Relaxed structures: Fm-3m ScAs(100) on Fm-3m HgF2(110)

3 cells of ScAs(100) on 2 of HgF2(110), with [011] along [1-10]; the film is strained by +1.3% and −4.5% in the plane and +0.8% along its normal. The learned potential PET-MAD placed the film on the substrate, for up to three pairs of terminations. DFT then relaxed up to 6 Å on each side of the interface, with the rest of the substrate held and the rest of the film rigid, and the same atoms of each slab alone.

The interface (15 As, 48 F, 24 Hg and 15 Sc atoms), relaxed in r2SCAN+rVV10:
102
Lattice="3.9174 0 0 0 11.08 0 0 0 50.4" pbc="T T F"
F 0.389 1.44 7.572
F 3.524 4.096 7.58
F 0.389 6.98 7.572
F 3.524 9.636 7.58
Hg 1.958 2.766 7.692
Hg 1.958 8.306 7.692
Hg 3.913 5.534 9.627
Hg 3.913 11.074 9.627
F 2.148 1.333 9.7
F 1.766 4.19 9.706
F 2.148 6.873 9.7
F 1.766 9.73 9.706
F 0.07 1.396 11.657
Hg 1.96 2.77 11.661
F 3.846 4.145 11.659
F 0.07 6.936 11.657
Hg 1.96 8.31 11.661
F 3.846 9.685 11.659
Hg 0 0 13.61
F 1.959 1.385 13.61
F 1.959 4.155 13.61
Hg 0 5.54 13.61
F 1.959 6.925 13.61
F 1.959 9.695 13.61
F 0 1.385 15.569
Hg 1.959 2.77 15.569
F 0 4.155 15.569
F 0 6.925 15.569
Hg 1.959 8.31 15.569
F 0 9.695 15.569
Hg 0 0 17.527
F 1.959 1.385 17.527
F 1.959 4.155 17.527
Hg 0 5.54 17.527
F 1.959 6.925 17.527
F 1.959 9.695 17.527
F 0 1.385 19.486
Hg 1.959 2.77 19.486
F 0 4.155 19.486
F 0 6.925 19.486
Hg 1.959 8.31 19.486
F 0 9.695 19.486
Hg 0 0 21.445
F 1.959 1.385 21.445
F 1.959 4.155 21.445
Hg 0 5.54 21.445
F 1.959 6.925 21.445
F 1.959 9.695 21.445
F 0 1.385 23.404
Hg 1.959 2.77 23.404
F 0 4.155 23.404
F 0 6.925 23.404
Hg 1.959 8.31 23.404
F 0 9.695 23.404
Hg 0 0.036 25.319
Hg 0 5.509 25.32
F 1.959 6.889 25.348
F 1.959 9.735 25.347
F 1.958 1.404 25.474
F 1.959 4.142 25.473
Hg 1.959 8.314 27.16
F 0 6.896 27.306
F 3.917 9.735 27.306
Hg 1.959 2.775 27.409
F 0 1.399 27.535
F 0 4.152 27.535
Hg 0 5.595 29.253
F 1.958 7.143 29.287
F 1.959 9.491 29.287
Hg 0 11.038 29.253
F 1.958 1.446 29.687
F 1.958 4.109 29.687
Sc 1.958 8.317 30.944
Sc 1.958 1.007 31.652
Sc 1.958 4.548 31.652
As 3.917 6.499 31.662
As 3.917 10.136 31.663
As 3.917 2.778 31.893
As 1.958 8.318 34.396
As 1.958 0.91 34.497
Sc 3.917 2.778 34.517
As 1.958 4.646 34.497
Sc 3.917 6.484 34.467
Sc 3.917 10.152 34.467
Sc 1.958 0.931 37.223
As 3.916 2.778 37.223
Sc 1.958 4.625 37.223
As 3.916 6.471 37.223
Sc 1.958 8.318 37.223
As 3.916 10.165 37.223
As 1.958 0.933 39.955
Sc 0.002 2.782 39.976
As 1.958 4.627 39.955
Sc 0.002 6.476 39.976
As 1.958 8.32 39.955
Sc 0.002 10.169 39.976
Sc 1.958 0.936 42.611
Sc 1.958 4.63 42.611
Sc 1.958 8.323 42.611
As 0.002 2.78 42.807
As 0.002 6.474 42.807
As 0.002 10.167 42.807

The strained slab of Fm-3m ScAs(100) alone (15 As and 15 Sc atoms), relaxed in r2SCAN+rVV10:
30
Lattice="3.9174 0 0 0 11.08 0 0 0 25.6" pbc="T T F"
As 3.914 2.78 7.213
As 3.914 6.473 7.213
As 3.914 10.167 7.213
Sc 1.956 0.933 7.411
Sc 1.956 4.626 7.411
Sc 1.956 8.32 7.411
Sc 3.914 2.779 10.029
Sc 3.914 6.472 10.029
Sc 3.914 10.165 10.029
As 1.956 0.932 10.073
As 1.956 4.625 10.073
As 1.956 8.319 10.073
Sc 1.956 0.931 12.798
As 3.914 2.777 12.798
Sc 1.956 4.624 12.798
As 3.914 6.471 12.798
Sc 1.956 8.317 12.798
As 3.914 10.164 12.798
As 1.956 0.932 15.531
As 1.956 4.626 15.531
As 1.956 8.319 15.531
Sc 0 2.782 15.552
Sc 0 6.475 15.552
Sc 0 10.168 15.552
Sc 1.956 0.936 18.186
Sc 1.956 4.629 18.186
Sc 1.956 8.322 18.186
As 0 2.78 18.382
As 0 6.473 18.382
As 0 10.166 18.382
